Relaxed structures: Cc Cu2SiSe3(010) on I-42d CuGaSe2(110)

1 cell of Cu2SiSe3(010) on 1 of CuGaSe2(110), with [100] along [1-11]; the film is strained by +2.2% and +1.7% in the plane and −1.4% along its normal. The learned potential PET-MAD placed the film on the substrate, for up to three pairs of terminations. DFT then relaxed up to 6 Å on each side of the interface, with the rest of the substrate held and the rest of the film rigid, and the same atoms of each slab alone.

The interface (28 Cu, 12 Ga, 48 Se and 8 Si atoms), relaxed in r2SCAN+rVV10:
96
Lattice="6.7912 0 0 -2.1829 6.4309 0 0 0 60.48" pbc="T T F"
Se 3.39 2.473 7.544
Se -1.146 5.7 7.886
Ga 3.076 0.388 8.464
Cu 5.298 3.41 8.49
Cu 2.5 3.028 9.686
Ga 6.724 0.004 9.883
Se 0.098 2.423 9.899
Se 2.306 5.522 9.894
Se 3.437 2.401 11.83
Cu 1.205 6.423 11.839
Ga -1.067 3.226 11.854
Se -1.071 5.647 11.874
Cu 0 0 13.833
Se 0.021 2.399 13.848
Ga 2.304 3.215 13.833
Se 2.343 5.639 13.817
Ga 3.396 0 15.81
Se 3.435 2.424 15.826
Cu -1.091 3.215 15.81
Se -1.07 5.615 15.795
Ga 0 0 17.788
Se 0.039 2.424 17.773
Cu 2.304 3.215 17.788
Se 2.326 5.615 17.804
Cu 3.396 0 19.766
Se 3.417 2.399 19.751
Ga -1.091 3.215 19.766
Se -1.052 5.639 19.782
Cu 0 0 21.744
Ga 2.304 3.215 21.744
Se 2.343 5.639 21.729
Se 0.021 2.399 21.759
Ga 3.396 0 23.722
Se 3.435 2.424 23.737
Cu -1.091 3.215 23.722
Se -1.07 5.615 23.707
Ga 0.002 0.002 25.695
Se 0.043 2.425 25.675
Cu 2.301 3.225 25.687
Se 2.325 5.621 25.723
Se 3.422 2.403 27.637
Cu 3.406 0.002 27.701
Ga -1.082 3.219 27.668
Se -1.048 5.64 27.679
Ga 2.297 3.176 29.636
Cu 0.051 0.003 29.658
Se 0.014 2.397 29.662
Se 2.367 5.644 29.667
Se 3.48 2.312 31.586
Cu -1.054 3.271 31.636
Se -0.982 5.682 31.603
Si 1.197 6.367 31.59
Se 2.369 5.648 33.395
Cu 0.02 0.048 33.544
Cu 2.318 3.262 33.484
Se 0.062 2.441 33.577
Cu 3.495 0.057 35.362
Se 3.502 2.465 35.411
Si 5.68 3.109 35.401
Se -0.986 5.541 35.448
Se 0.111 2.325 37.284
Se 2.409 5.707 37.342
Si 4.595 6.322 37.341
Cu 2.409 3.3 37.363
Cu -1.057 3.258 39.191
Se -1.029 5.657 39.165
Cu 3.428 0.043 39.303
Se 3.459 2.443 39.33
Cu 0.101 0.081 41.128
Se 0.106 2.489 41.155
Si 2.293 3.106 41.156
Se 2.411 5.543 41.212
Se 3.506 2.325 43.045
Cu -0.986 3.3 43.124
Se -0.987 5.707 43.103
Si 1.199 6.322 43.102
Se 2.366 5.657 44.927
Cu 2.338 3.258 44.952
Cu 0.032 0.043 45.064
Se 0.063 2.443 45.092
Cu 3.497 0.081 46.889
Se 3.502 2.489 46.917
Si 5.689 3.106 46.917
Se -0.985 5.543 46.973
Se 0.102 2.315 48.805
Se 2.429 5.694 48.837
Cu 2.428 3.289 48.936
Si 4.616 6.316 48.871
Se -1.012 5.649 50.675
Cu -1.052 3.214 50.77
Se 3.46 2.372 50.897
Cu 1.353 6.351 50.891
Cu 6.33 0.281 52.031
Si 1.96 3.477 52.131
Se 0.071 2.51 52.797
Se 2.295 5.524 52.944

The strained slab of Cc Cu2SiSe3(010) alone (16 Cu, 24 Se and 8 Si atoms), relaxed in r2SCAN+rVV10:
48
Lattice="6.7912 0 0 -2.1829 6.4309 0 0 0 35.84" pbc="T T F"
Se 3.416 2.331 7.114
Se -1.013 5.758 7.255
Si 3.049 0.302 7.984
Cu 5.278 3.535 7.986
Cu 2.418 3.111 9.144
Se 2.387 5.569 9.154
Cu 0.03 0.022 9.267
Se 0.072 2.44 9.373
Cu 3.524 0.068 11.095
Se 3.514 2.478 11.208
Si 5.701 3.102 11.189
Se -0.992 5.539 11.243
Se 0.112 2.333 13.077
Se 2.41 5.715 13.135
Si 4.597 6.329 13.134
Cu 2.411 3.308 13.156
Cu -1.056 3.265 14.984
Se -1.028 5.665 14.958
Cu 3.429 0.051 15.096
Se 3.46 2.451 15.124
Cu 0.103 0.088 16.921
Se 0.108 2.497 16.948
Si 2.295 3.114 16.949
Se 2.412 5.55 17.005
Se 3.508 2.333 18.838
Cu -0.985 3.308 18.917
Se -0.985 5.715 18.896
Si 1.201 6.329 18.895
Cu 2.34 3.265 20.745
Se 2.368 5.665 20.72
Cu 0.033 0.051 20.857
Se 0.065 2.451 20.885
Cu 3.498 0.088 22.682
Se 3.504 2.497 22.71
Si 5.69 3.114 22.711
Se -0.984 5.55 22.767
Se 0.104 2.323 24.598
Se 2.431 5.701 24.631
Cu 2.43 3.297 24.729
Si 4.618 6.324 24.665
Se -1.01 5.656 26.468
Cu -1.05 3.222 26.563
Se 3.462 2.38 26.69
Cu 1.354 6.359 26.684
Cu 6.331 0.289 27.824
Si 1.961 3.485 27.924
Se 0.072 2.517 28.59
Se 2.296 5.532 28.737
